Relaxed structures: Fe6Si

In Fe6Si, one Fe atom in 24 (next to 8 Fe) was replaced by Cr, Co or Ru. All runs used one cell of 28 atoms, in which the atoms and the lattice relaxed.

Fe6Si (R-3m), spin-polarized, relaxed in r2SCAN:
{"group": "R-3m", "cell": {"a": 4.022, "c": 17.186}, "sites": [["Fe", "6c", 0, 0, 0.1438], ["Fe", "6c", 0, 0, 0.2851], ["Fe", "6c", 0, 0, 0.4268], ["Si", "3a", 0, 0, 0]]}

Cr substituting for Fe (next to 8 Fe) in Fe6Si (R-3m), 1 in 24, spin-polarized, relaxed in r2SCAN (doubtful):
{"group": "R3m", "cell": {"a": 8.046, "c": 17.217}, "sites": [["Cr", "3a", 0, 0, 0.0682], ["Fe", "3a", 0, 0, 0.2127], ["Fe", "3a", 0, 0, 0.3561], ["Fe", "3a", 0, 0, 0.6442], ["Fe", "3a", 0, 0, 0.7842], ["Fe", "3a", 0, 0, 0.9234], ["Fe", "9b", 0.0004, 0.5002, 0.2153], ["Fe", "9b", 0.0006, 0.5003, 0.6446], ["Fe", "9b", 0.0008, 0.5004, 0.7861], ["Fe", "9b", 0.0013, 0.5007, 0.0734], ["Fe", "9b", 0.0021, 0.5011, 0.927], ["Fe", "9b", 0.0032, 0.5016, 0.356], ["Si", "3a", 0, 0, 0.5012], ["Si", "9b", 0.0026, 0.5013, 0.5009]]}

Cr substituting for Fe (next to 8 Fe) in Fe6Si (R-3m), 1 in 24, spin-polarized, relaxed in PBEsol (doubtful):
{"group": "R3m", "cell": {"a": 7.833, "c": 16.999}, "sites": [["Cr", "3a", 0, 0, 0.5725], ["Fe", "3a", 0, 0, 0.1433], ["Fe", "3a", 0, 0, 0.2841], ["Fe", "3a", 0, 0, 0.4261], ["Fe", "3a", 0, 0, 0.7136], ["Fe", "3a", 0, 0, 0.857], ["Fe", "9b", 0.0006, 0.5003, 0.5722], ["Fe", "9b", 0.0008, 0.5004, 0.4282], ["Fe", "9b", 0.0017, 0.5009, 0.715], ["Fe", "9b", 0.0045, 0.5022, 0.2848], ["Fe", "9b", 0.1667, 0.3334, 0.477], ["Fe", "9b", 0.1672, 0.3345, 0.1899], ["Si", "3a", 0, 0, 0.0002], ["Si", "9b", 0.0016, 0.5008, 0.0005]]}

Co substituting for Fe (next to 8 Fe) in Fe6Si (R-3m), 1 in 24, spin-polarized, relaxed in r2SCAN:
{"group": "R3m", "cell": {"a": 8.04, "c": 17.168}, "sites": [["Co", "3a", 0, 0, 0.5716], ["Fe", "3a", 0, 0, 0.1441], ["Fe", "3a", 0, 0, 0.2851], ["Fe", "3a", 0, 0, 0.4269], ["Fe", "3a", 0, 0, 0.7122], ["Fe", "3a", 0, 0, 0.8558], ["Fe", "9b", 0.0001, 0.5, 0.5733], ["Fe", "9b", 0.0014, 0.5007, 0.7151], ["Fe", "9b", 0.003, 0.5015, 0.2849], ["Fe", "9b", 0.1668, 0.3337, 0.7602], ["Fe", "9b", 0.1673, 0.3345, 0.4772], ["Fe", "9b", 0.1675, 0.335, 0.1898], ["Si", "3a", 0, 0, 0.9996], ["Si", "9b", 0.0052, 0.5026, 0.0011]]}

Co substituting for Fe (next to 8 Fe) in Fe6Si (R-3m), 1 in 24, spin-polarized, relaxed in PBEsol:
{"group": "R3m", "cell": {"a": 7.85, "c": 16.965}, "sites": [["Co", "3a", 0, 0, 0.0694], ["Fe", "3a", 0, 0, 0.2133], ["Fe", "3a", 0, 0, 0.3563], ["Fe", "3a", 0, 0, 0.644], ["Fe", "3a", 0, 0, 0.7846], ["Fe", "3a", 0, 0, 0.9267], ["Fe", "9b", 0, 0.5, 0.6439], ["Fe", "9b", 0.0003, 0.5002, 0.3566], ["Fe", "9b", 0.0005, 0.5002, 0.0724], ["Fe", "9b", 0.0007, 0.5003, 0.9279], ["Fe", "9b", 0.0008, 0.5004, 0.2154], ["Fe", "9b", 0.0019, 0.501, 0.785], ["Si", "3a", 0, 0, 0.4999], ["Si", "9b", 0.0019, 0.5009, 0.5007]]}

Ru substituting for Fe (next to 8 Fe) in Fe6Si (R-3m), 1 in 24, spin-polarized, relaxed in r2SCAN:
{"group": "R3m", "cell": {"a": 8.076, "c": 17.255}, "sites": [["Fe", "3a", 0, 0, 0.1436], ["Fe", "3a", 0, 0, 0.2851], ["Fe", "3a", 0, 0, 0.4256], ["Fe", "3a", 0, 0, 0.7187], ["Fe", "3a", 0, 0, 0.8573], ["Fe", "9b", 0.0045, 0.5022, 0.8549], ["Fe", "9b", 0.1668, 0.3336, 0.9064], ["Fe", "9b", 0.1669, 0.3337, 0.4769], ["Fe", "9b", 0.167, 0.3339, 0.7603], ["Fe", "9b", 0.1675, 0.335, 0.0479], ["Fe", "9b", 0.1693, 0.3386, 0.6193], ["Ru", "3a", 0, 0, 0.5739], ["Si", "3a", 0, 0, 0.0017], ["Si", "9b", 0.1673, 0.3346, 0.3324]]}

Ru substituting for Fe (next to 8 Fe) in Fe6Si (R-3m), 1 in 24, spin-polarized, relaxed in PBEsol:
{"group": "R3m", "cell": {"a": 7.876, "c": 17.046}, "sites": [["Fe", "3a", 0, 0, 0.1431], ["Fe", "3a", 0, 0, 0.2839], ["Fe", "3a", 0, 0, 0.4243], ["Fe", "3a", 0, 0, 0.7175], ["Fe", "3a", 0, 0, 0.8571], ["Fe", "9b", 0.0002, 0.5001, 0.5721], ["Fe", "9b", 0.0004, 0.5002, 0.428], ["Fe", "9b", 0.0006, 0.5003, 0.7149], ["Fe", "9b", 0.0054, 0.5027, 0.8554], ["Fe", "9b", 0.1668, 0.3336, 0.4774], ["Fe", "9b", 0.1685, 0.337, 0.619], ["Ru", "3a", 0, 0, 0.5713], ["Si", "3a", 0, 0, 0.0011], ["Si", "9b", 0.0007, 0.5003, 0.0003]]}
